Relaxed surfaces of Pt3Te2 (Cmcm)

Miller indices refer to the conventional cell with roughly a = 3.9 Å, b = 12.8 Å, c = 8.0 Å. A slab's termination, or an adsorbate's site, needn't be the most stable one. Unless it was free, the lattice is the bulk crystal's, which may come from another functional.

A (111) slab (48 Pt and 32 Te atoms), relaxed in r2SCAN with the first 34 atoms held:
80
Lattice="8.9739 0 0 -1.7705 12.9573 0 0 0 27.9915" pbc="T T F"
Pt 8.119 1.385 11.518
Pt 0.453 3.9 11.471
Pt 7.234 7.864 11.518
Pt -0.432 10.379 11.471
Te 7.234 5.348 12.239
Te 6.349 11.826 12.239
Te 5.433 1.969 12.279
Te 2.747 5.068 12.319
Te 4.548 8.447 12.279
Te 1.862 11.547 12.319
Pt 2.747 2.552 13.041
Pt 1.862 9.03 13.041
Pt 1.439 0.037 13.087
Pt 0.554 6.516 13.087
Pt 5.041 4.527 13.658
Pt 4.155 11.005 13.658
Te 0.061 2.461 13.996
Te -0.824 8.939 13.996
Pt 4.055 0.395 14.334
Pt 3.17 6.873 14.334
Pt 7.656 4.884 14.904
Pt 6.771 11.363 14.904
Pt 6.349 2.37 14.951
Pt 5.463 8.848 14.951
Te 3.662 2.953 15.712
Te 5.463 6.332 15.672
Te 2.777 9.431 15.712
Te 4.578 12.811 15.672
Te 0.976 6.052 15.752
Te 0.091 12.531 15.752
Pt 8.642 1.021 16.52
Pt 0.976 3.536 16.474
Pt 7.757 7.5 16.52
Pt 0.091 10.015 16.474
Te 3.113 1.426 7.013
Te -1.164 11.211 7.568
Te 4.141 4.68 7.662
Te 5.994 7.953 7.677
Te 3.06 10.37 8.05
Pt 1.24 12.171 8.263
Pt 0.736 0.745 8.358
Pt 4.921 2.378 8.689
Pt 2.094 3.165 8.704
Pt 6.302 5.61 8.671
Te -0.124 4.636 8.893
Pt 0.634 9.7 8.957
Te 7.13 0.862 9.084
Pt -0.564 7.22 9.116
Pt 6.879 9.625 9.48
Pt 4.206 8.499 9.625
Pt 2.734 5.62 9.678
Pt 4.725 11.345 9.787
Pt 4.431 0.225 10.317
Pt 6.773 3.485 10.325
Te 1.607 7.891 10.461
Te 1.952 1.404 10.732
Pt 5.016 6.202 10.978
Pt 3.194 5.198 17.014
Te 6.258 9.996 17.259
Te 6.604 3.509 17.53
Pt 1.437 7.915 17.667
Pt 3.779 11.175 17.674
Pt 3.485 0.055 18.205
Pt 5.476 5.78 18.314
Pt 4.004 2.901 18.367
Pt 1.331 1.775 18.511
Pt -0.2 4.18 18.875
Te 1.08 10.538 18.907
Pt 7.576 1.7 19.034
Te -0.64 6.764 19.099
Pt 1.908 5.79 19.32
Pt 6.116 8.235 19.287
Pt 3.289 9.022 19.302
Pt 7.474 10.655 19.633
Pt 5.199 12.186 19.728
Te 5.15 1.03 19.941
Te 2.216 3.447 20.315
Te 4.069 6.72 20.329
Te 0.4 0.189 20.423
Te 5.097 9.974 20.979

A (111) slab (24 Pt and 16 Te atoms), relaxed in r2SCAN with the first 16 atoms held:
40
Lattice="6.5388 0 0 1.2149 8.8913 0 0 0 27.4213" pbc="T T F"
Pt 1.373 5.692 11.239
Pt 2.736 0.977 11.81
Pt 6.265 8.232 11.856
Te 5.324 5.649 12.618
Te 2.22 7.891 12.577
Te 1.889 3.408 12.658
Pt 6.697 1.431 13.425
Pt 4.383 3.067 13.379
Pt 2.736 5.607 13.996
Te 4.109 0.393 14.334
Pt 6.697 4.071 14.672
Pt 2.736 8.247 15.242
Pt 5.051 6.611 15.289
Te 1.005 6.27 16.01
Te 0.674 1.787 16.09
Te 4.109 4.028 16.05
Te 6.118 3.684 6.887
Te 3.012 5.876 7.983
Pt 3.845 0.439 8.129
Pt 3.864 3.24 8.198
Pt 6.13 1.736 8.605
Pt 2.406 8.28 8.7
Pt 1.286 4.195 8.875
Pt 5.401 5.38 8.862
Te 6.516 7.608 9.293
Te 2.076 1.723 9.409
Pt 3.834 6.835 10.619
Te 5.253 1.899 11.154
Pt 3.004 2.032 17.312
Te 4.249 8.089 17.57
Pt 5.596 0.615 17.7
Pt 1.66 4.476 18.223
Pt 1.889 7.242 18.3
Pt 4.167 5.526 18.437
Pt 4.988 2.967 19.088
Pt 1.489 0.74 19.236
Pt 5.993 7.483 19.412
Te 6.328 4.996 19.974
Te 2.597 2.885 20.062
Te 5.769 0.758 20.446

A (021) slab (36 Pt and 24 Te atoms), relaxed in r2SCAN with the first 22 atoms held:
60
Lattice="7.972 0 0 1.993 10.1699 0 0 0 29.0304" pbc="T T F"
Te 1.993 0.636 12.053
Te 5.979 0.636 12.053
Pt 1.993 9.002 13.007
Pt 5.979 9.002 13.007
Te 3.986 4.042 13.169
Te 7.972 4.042 13.169
Pt 1.993 5.919 13.208
Pt 5.979 5.919 13.208
Pt 3.986 1.474 14.034
Pt 7.972 1.474 14.034
Te 3.986 7.627 14.515
Te 7.972 7.627 14.515
Pt 1.993 3.611 14.996
Pt 5.979 3.611 14.996
Pt 1.993 9.336 15.822
Pt 5.979 9.336 15.822
Te 1.993 1.042 15.861
Te 5.979 1.042 15.861
Pt 1.993 6.253 16.023
Pt 5.979 6.253 16.023
Te 3.986 4.449 16.977
Te 7.972 4.449 16.977
Te 2.494 6.881 7.496
Te 2.536 0.577 7.868
Te 6.79 0.346 7.982
Te 6.336 3.919 8.161
Pt 8.756 5.006 8.181
Pt 0.583 2.285 8.439
Pt 4.75 1.814 8.615
Pt 3.853 8.584 8.975
Te 2.878 3.722 9.329
Pt 4.394 5.913 9.273
Pt 8.526 7.519 9.259
Pt 9.709 9.846 10.305
Pt 5.806 9.919 10.3
Pt 6.156 4.42 10.704
Te 6.288 7.259 10.704
Pt 8.885 5.003 10.844
Te 2.451 7.225 11.041
Pt 7.95 2.356 11.147
Pt 4.157 2.414 11.217
Pt 5.808 2.671 17.813
Pt 2.015 2.728 17.884
Te 9.506 8.03 17.989
Pt 1.08 0.081 18.187
Pt 3.808 0.665 18.326
Te 5.67 7.995 18.327
Pt 6.152 5.336 18.73
Pt 2.249 5.409 18.726
Te 7.087 1.363 19.701
Pt 3.432 7.735 19.771
Pt 7.564 9.342 19.757
Pt 8.105 6.671 20.056
Pt 5.215 3.271 20.415
Pt 1.41 2.799 20.592
Pt 1.209 0.079 20.849
Te 3.629 1.166 20.87
Te 3.175 4.739 21.048
Te 7.429 4.507 21.162
Te 9.464 8.374 21.535

A (130) slab (24 Pt and 16 Te atoms), relaxed in r2SCAN with the first 18 atoms held:
40
Lattice="8.04 0 0 0 8.6332 0 0 0 25.1848" pbc="T T F"
Pt 4.57 2.641 10.626
Pt 7.49 2.641 10.626
Te 0 5.521 10.624
Te 4.02 5.521 10.624
Pt 0.55 8.401 10.621
Pt 3.47 8.401 10.621
Te 2.01 1.999 11.242
Pt 6.03 7.154 11.818
Pt 2.01 6.648 12.304
Te 6.03 3.17 12.881
Pt 0.55 2.528 13.496
Pt 3.47 2.528 13.496
Pt 4.57 5.401 13.501
Pt 7.49 5.401 13.501
Te 0 8.282 13.499
Te 4.02 8.282 13.499
Te 2.01 4.76 14.117
Pt 6.03 1.282 14.694
Te 6.03 6.809 6.574
Pt 4.575 0.156 7.799
Pt 7.485 0.156 7.799
Pt 6.03 4.436 7.807
Te 4.104 2.751 7.958
Te 7.956 2.751 7.958
Pt 0.115 6.102 8.065
Pt 3.905 6.102 8.065
Pt 2.01 4.216 8.168
Te 2.01 7.959 8.194
Te 6.03 0.439 10.034
Pt 2.01 0.746 15.127
Te 6.03 6.113 15.87
Pt 0.505 5.411 16.344
Pt 3.515 5.411 16.344
Pt 4.485 8.302 16.304
Pt 7.575 8.302 16.304
Pt 2.01 3.164 16.512
Pt 6.03 3.589 16.583
Te 2.01 7.47 17.145
Te 4.146 2.057 17.427
Te 7.914 2.057 17.427
